Relaxed crystal structures

Ca5Pd2Sb (I4/mcm), relaxed in r2SCAN:
{"group": "I4/mcm", "cell": {"a": 7.849, "c": 14.485}, "sites": [["Ca", "4c", 0, 0, 0], ["Ca", "16l", 0.1695, 0.6695, 0.137], ["Pd", "8h", 0.3765, 0.8765, 0], ["Sb", "4a", 0, 0, 0.25]]}

Ca5Pd2Bi (I4/mcm), relaxed in r2SCAN:
{"group": "I4/mcm", "cell": {"a": 7.905, "c": 14.627}, "sites": [["Ca", "4c", 0, 0, 0], ["Ca", "16l", 0.1682, 0.6682, 0.1344], ["Pd", "8h", 0.3761, 0.8761, 0], ["Bi", "4a", 0, 0, 0.25]]}

Er5Pd2Te (I4/mcm), relaxed in r2SCAN:
{"group": "I4/mcm", "cell": {"a": 7.731, "c": 13.203}, "sites": [["Er", "4c", 0, 0, 0], ["Er", "16l", 0.1536, 0.6536, 0.1406], ["Pd", "8h", 0.3612, 0.8612, 0], ["Te", "4a", 0, 0, 0.25]]}

Tb5Pd2Sb (I4/mcm), relaxed in r2SCAN:
{"group": "I4/mcm", "cell": {"a": 7.796, "c": 13.508}, "sites": [["Tb", "4c", 0, 0, 0], ["Tb", "16l", 0.1557, 0.6557, 0.142], ["Pd", "8h", 0.3639, 0.8639, 0], ["Sb", "4a", 0, 0, 0.25]]}

Tb5Pd2Bi (I4/mcm), relaxed in r2SCAN:
{"group": "I4/mcm", "cell": {"a": 7.866, "c": 13.558}, "sites": [["Tb", "4c", 0, 0, 0], ["Tb", "16l", 0.1541, 0.6541, 0.1397], ["Pd", "8h", 0.3634, 0.8634, 0], ["Bi", "4a", 0, 0, 0.25]]}

La5Pd2Sb (I4/mcm), relaxed in r2SCAN:
{"group": "I4/mcm", "cell": {"a": 8.279, "c": 13.928}, "sites": [["La", "4c", 0, 0, 0], ["La", "16l", 0.1552, 0.6552, 0.1415], ["Pd", "8h", 0.3616, 0.8616, 0], ["Sb", "4a", 0, 0, 0.25]]}
